Relaxed structures from a DFT study of CH3C(O)CHC(CH2)O adsorbed on Al/Sc-terminated Al3Sc(111)

They can include metastable forms and reference structures, such as a clean host or a free molecule. Learned potentials proposed many of the starting structures, and made any amorphous part.

A slab (Al48C5H6O2Sc16), relaxed in rev-vdW-DF2 with the first 32 atoms held:
77
Lattice="11.5808 0 0 -5.7904 10.0292 0 0 0 25" pbc="T T F"
Sc 0 0 6
Al 2.895 0 6
Sc 5.79 0 6
Al 8.686 0 6
Al -1.448 2.507 6
Al 1.448 2.507 6
Al 4.343 2.507 6
Al 7.238 2.507 6
Sc -2.895 5.015 6
Al 0 5.015 6
Sc 2.895 5.015 6
Al 5.79 5.015 6
Al -4.343 7.522 6
Al -1.448 7.522 6
Al 1.448 7.522 6
Al 4.343 7.522 6
Al 1.448 0.836 8.364
Al 4.343 0.836 8.364
Al 7.238 0.836 8.364
Al 10.133 0.836 8.364
Sc 0 3.343 8.364
Al 2.895 3.343 8.364
Sc 5.79 3.343 8.364
Al 8.686 3.343 8.364
Al -1.448 5.85 8.364
Al 1.448 5.85 8.364
Al 4.343 5.85 8.364
Al 7.238 5.85 8.364
Sc -2.895 8.358 8.364
Al 0 8.358 8.364
Sc 2.895 8.358 8.364
Al 5.79 8.358 8.364
Sc 2.899 1.674 10.718
Sc 8.684 1.683 10.697
Al 1.454 4.162 10.727
Al 2.9 6.7 10.727
Sc 5.759 6.687 10.702
Al 0.003 1.739 10.772
Al 5.794 1.695 10.785
Al -1.448 4.171 10.76
Al 4.379 4.155 10.763
Al 7.218 4.178 10.787
Al -2.922 6.716 10.791
Sc -0.013 6.683 10.757
Al -4.337 9.194 10.754
Al -1.452 9.215 10.778
Al 1.455 9.184 10.81
Al 4.293 9.187 10.768
Sc -0.011 0.037 13.042
Al 0.112 4.882 13.05
Sc 2.929 5.011 13.04
Al -1.505 7.595 13.149
Al 7.122 7.599 13.125
Sc 5.803 0.042 13.186
Al 8.723 0.016 13.153
Al -1.435 2.534 13.243
Al 7.246 2.556 13.235
Al 5.794 5.006 13.24
Sc -2.877 5.061 13.156
Al 1.549 7.49 13.192
Al -2.921 10.007 13.201
Al 1.477 2.5 13.28
Al 4.371 2.553 13.257
Al 4.306 7.555 13.276
O 0.014 8.139 14.296
O -1.983 6.414 14.581
H 6.996 0.104 15.457
C -0.228 8.551 15.62
C -1.921 6.726 15.894
C 0.398 9.676 16.041
H 7.745 5.943 16.425
C -1.154 7.747 16.372
H -2.49 4.804 16.629
C -2.784 5.862 16.751
H 5.977 0.064 17.024
H -1.219 7.968 17.437
H -2.711 6.132 17.811

A slab (Al48C5H6O2Sc16), relaxed in rev-vdW-DF2 with the first 32 atoms held:
77
Lattice="11.5808 0 0 -5.7904 10.0292 0 0 0 25" pbc="T T F"
Sc 0 0 6
Al 2.895 0 6
Sc 5.79 0 6
Al 8.686 0 6
Al -1.448 2.507 6
Al 1.448 2.507 6
Al 4.343 2.507 6
Al 7.238 2.507 6
Sc -2.895 5.015 6
Al 0 5.015 6
Sc 2.895 5.015 6
Al 5.79 5.015 6
Al -4.343 7.522 6
Al -1.448 7.522 6
Al 1.448 7.522 6
Al 4.343 7.522 6
Al 1.448 0.836 8.364
Al 4.343 0.836 8.364
Al 7.238 0.836 8.364
Al 10.133 0.836 8.364
Sc 0 3.343 8.364
Al 2.895 3.343 8.364
Sc 5.79 3.343 8.364
Al 8.686 3.343 8.364
Al -1.448 5.85 8.364
Al 1.448 5.85 8.364
Al 4.343 5.85 8.364
Al 7.238 5.85 8.364
Sc -2.895 8.358 8.364
Al 0 8.358 8.364
Sc 2.895 8.358 8.364
Al 5.79 8.358 8.364
Sc 2.911 1.672 10.726
Al -1.445 4.191 10.727
Al 1.442 4.191 10.724
Sc 5.782 6.674 10.711
Al -1.448 9.177 10.711
Al 1.446 9.169 10.721
Al 5.795 1.709 10.757
Sc 8.694 1.664 10.756
Al 4.37 4.168 10.755
Al 7.205 4.156 10.759
Al -2.913 6.744 10.77
Sc -0.017 6.671 10.762
Al 2.89 6.742 10.774
Al -4.34 9.197 10.814
Al 4.347 9.184 10.773
Al 0.008 1.73 10.859
Sc 2.902 5.038 13.033
Sc 8.666 5.034 13.021
Sc -0.026 10.013 13.017
Al 2.765 9.881 13.082
Sc 11.536 0.031 13.197
Al 4.395 2.548 13.201
Al 7.208 2.521 13.245
Al 1.567 2.611 13.162
Al 10.037 2.617 13.211
Al 7.236 7.513 13.219
Al -2.856 9.972 13.168
Al -0.015 4.934 13.263
Al 5.78 4.998 13.261
Al -1.49 7.54 13.294
Al 1.415 7.5 13.302
Al 4.315 7.518 13.252
O 1.624 0.948 14.347
O 10.54 1.392 14.563
C 1.664 1.017 15.757
H 3.711 0.43 15.857
C -0.773 1.645 15.883
H 9.26 3.08 16.227
C 2.812 0.725 16.397
C 0.453 1.442 16.422
H 8.798 1.409 16.58
C 9.628 2.131 16.656
H 2.854 0.778 17.483
H 0.554 1.615 17.494
H 9.877 2.292 17.712

A slab (Al48C5H6O2Sc16), relaxed in rev-vdW-DF2 with the first 32 atoms held:
77
Lattice="11.5808 0 0 -5.7904 10.0292 0 0 0 25" pbc="T T F"
Sc 0 0 6
Al 2.895 0 6
Sc 5.79 0 6
Al 8.686 0 6
Al -1.448 2.507 6
Al 1.448 2.507 6
Al 4.343 2.507 6
Al 7.238 2.507 6
Sc -2.895 5.015 6
Al 0 5.015 6
Sc 2.895 5.015 6
Al 5.79 5.015 6
Al -4.343 7.522 6
Al -1.448 7.522 6
Al 1.448 7.522 6
Al 4.343 7.522 6
Al 1.448 0.836 8.364
Al 4.343 0.836 8.364
Al 7.238 0.836 8.364
Al 10.133 0.836 8.364
Sc 0 3.343 8.364
Al 2.895 3.343 8.364
Sc 5.79 3.343 8.364
Al 8.686 3.343 8.364
Al -1.448 5.85 8.364
Al 1.448 5.85 8.364
Al 4.343 5.85 8.364
Al 7.238 5.85 8.364
Sc -2.895 8.358 8.364
Al 0 8.358 8.364
Sc 2.895 8.358 8.364
Al 5.79 8.358 8.364
Sc 2.879 1.699 10.702
Sc 8.675 1.667 10.697
Al 1.438 4.167 10.727
Al 2.913 6.69 10.727
Sc 5.79 6.682 10.718
Al -0.019 1.718 10.768
Al 5.781 1.689 10.787
Al -1.435 4.177 10.811
Al 4.382 4.159 10.763
Al 7.219 4.164 10.786
Al -2.916 6.679 10.778
Sc -0.003 6.699 10.758
Al -4.341 9.189 10.754
Al -1.487 9.202 10.791
Al 1.454 9.198 10.76
Al 4.285 9.158 10.772
Sc 2.915 4.987 13.039
Sc 5.752 10.02 13.042
Al 2.769 0.062 13.124
Al -1.538 7.535 13.147
Al 1.618 7.491 13.051
Al 4.351 2.508 13.239
Al 7.199 2.476 13.235
Al 10.138 2.467 13.152
Al 0.078 4.941 13.192
Sc 8.655 4.983 13.189
Al -4.336 7.556 13.2
Sc -0.032 9.99 13.157
Al 2.877 10.005 13.244
Al 1.401 2.523 13.276
Al 5.765 4.968 13.257
Al 4.363 7.5 13.28
O -1.25 5.95 14.297
O -0.765 8.543 14.584
H 9.201 3.916 15.449
C -1.742 5.953 15.615
C -1.021 8.336 15.893
C -2.404 4.846 16.029
H 4.474 0.356 16.415
C -1.525 7.16 16.366
H 0.341 9.797 16.646
C -0.722 9.518 16.752
H 8.698 4.819 17.006
H -1.763 7.107 17.429
H -0.934 9.321 17.809

A slab (Al48C5H6O2Sc16), relaxed in rev-vdW-DF2 with the first 32 atoms held:
77
Lattice="11.5808 0 0 -5.7904 10.0292 0 0 0 25" pbc="T T F"
Sc 0 0 6
Al 2.895 0 6
Sc 5.79 0 6
Al 8.686 0 6
Al -1.448 2.507 6
Al 1.448 2.507 6
Al 4.343 2.507 6
Al 7.238 2.507 6
Sc -2.895 5.015 6
Al 0 5.015 6
Sc 2.895 5.015 6
Al 5.79 5.015 6
Al -4.343 7.522 6
Al -1.448 7.522 6
Al 1.448 7.522 6
Al 4.343 7.522 6
Al 1.448 0.836 8.364
Al 4.343 0.836 8.364
Al 7.238 0.836 8.364
Al 10.133 0.836 8.364
Sc 0 3.343 8.364
Al 2.895 3.343 8.364
Sc 5.79 3.343 8.364
Al 8.686 3.343 8.364
Al -1.448 5.85 8.364
Al 1.448 5.85 8.364
Al 4.343 5.85 8.364
Al 7.238 5.85 8.364
Sc -2.895 8.358 8.364
Al 0 8.358 8.364
Sc 2.895 8.358 8.364
Al 5.79 8.358 8.364
Sc 2.893 1.67 10.713
Al 5.771 1.683 10.731
Sc 0.013 6.715 10.704
Sc 5.796 6.68 10.692
Al 1.453 9.187 10.725
Al 0.016 1.663 10.777
Sc 8.686 1.687 10.76
Al 4.389 4.146 10.761
Al -1.419 4.191 10.787
Al 1.436 4.173 10.762
Al 7.22 4.183 10.768
Al -2.891 6.707 10.792
Al 2.911 6.731 10.767
Al -4.328 9.181 10.782
Al -1.493 9.174 10.768
Al 4.327 9.192 10.813
Sc 2.935 5.009 13.038
Sc -0.019 10.003 13.037
Al -1.362 2.522 13.145
Al 7.066 2.474 13.062
Al 0.116 5.076 13.129
Al 1.451 2.537 13.204
Sc -2.863 4.978 13.166
Al 5.796 4.994 13.235
Al -4.3 7.498 13.238
Al -1.456 7.521 13.248
Al 4.349 7.467 13.155
Sc -5.756 9.996 13.191
Al 2.814 9.97 13.196
Al 4.325 2.497 13.271
Al 1.502 7.545 13.288
Al -2.876 9.99 13.255
O 9.941 0.937 14.301
O 9.456 3.531 14.59
H 5.266 8.924 15.451
C 10.447 0.941 15.614
C -1.834 3.331 15.893
C 5.309 9.857 16.026
C 10.256 2.155 16.361
H -1.501 5.38 16.395
H 8.421 4.812 16.671
C -2.098 4.522 16.752
H 5.801 9.829 16.996
H -1.059 2.108 17.417
H -1.86 4.329 17.805

A slab (Al48C5H6O2Sc16), relaxed in rev-vdW-DF2 with the first 32 atoms held:
77
Lattice="11.5808 0 0 -5.7904 10.0292 0 0 0 25" pbc="T T F"
Sc 0 0 6
Al 2.895 0 6
Sc 5.79 0 6
Al 8.686 0 6
Al -1.448 2.507 6
Al 1.448 2.507 6
Al 4.343 2.507 6
Al 7.238 2.507 6
Sc -2.895 5.015 6
Al 0 5.015 6
Sc 2.895 5.015 6
Al 5.79 5.015 6
Al -4.343 7.522 6
Al -1.448 7.522 6
Al 1.448 7.522 6
Al 4.343 7.522 6
Al 1.448 0.836 8.364
Al 4.343 0.836 8.364
Al 7.238 0.836 8.364
Al 10.133 0.836 8.364
Sc 0 3.343 8.364
Al 2.895 3.343 8.364
Sc 5.79 3.343 8.364
Al 8.686 3.343 8.364
Al -1.448 5.85 8.364
Al 1.448 5.85 8.364
Al 4.343 5.85 8.364
Al 7.238 5.85 8.364
Sc -2.895 8.358 8.364
Al 0 8.358 8.364
Sc 2.895 8.358 8.364
Al 5.79 8.358 8.364
Sc 8.677 1.659 10.709
Al 1.448 4.162 10.713
Al 4.34 4.155 10.723
Sc 0.012 6.686 10.727
Al -4.343 9.206 10.726
Al -1.455 9.205 10.725
Al -0.018 1.73 10.771
Sc 2.879 1.655 10.759
Al 5.786 1.727 10.773
Al -1.446 4.18 10.809
Al 7.242 4.17 10.776
Al 2.899 6.722 10.758
Sc 5.797 6.679 10.754
Al 1.474 9.182 10.754
Al 4.309 9.171 10.76
Al -2.891 6.746 10.861
Sc 5.797 0.023 13.033
Sc 11.561 0.02 13.027
Sc 2.871 4.999 13.024
Al 5.665 4.868 13.085
Al 7.209 2.502 13.247
Al 10.131 2.499 13.218
Al 0.043 4.956 13.154
Sc 8.647 5.041 13.195
Al 4.312 7.538 13.239
Al -1.326 7.626 13.17
Al 1.499 7.564 13.194
Al 7.137 7.636 13.22
Al 1.409 2.525 13.287
Al 4.312 2.486 13.3
Al -2.909 9.948 13.26
Al 2.885 10.015 13.261
O -1.278 5.966 14.37
O 7.632 6.396 14.535
C -1.345 5.956 15.771
C -3.77 6.636 15.884
H 0.265 4.58 16.11
H 0.739 6.287 16.143
H 5.841 7.383 16.172
C -0.062 5.585 16.431
C -2.475 6.283 16.433
C 6.807 7.151 16.62
H -0.17 5.588 17.522
H -2.409 6.291 17.522
H 6.951 7.346 17.681
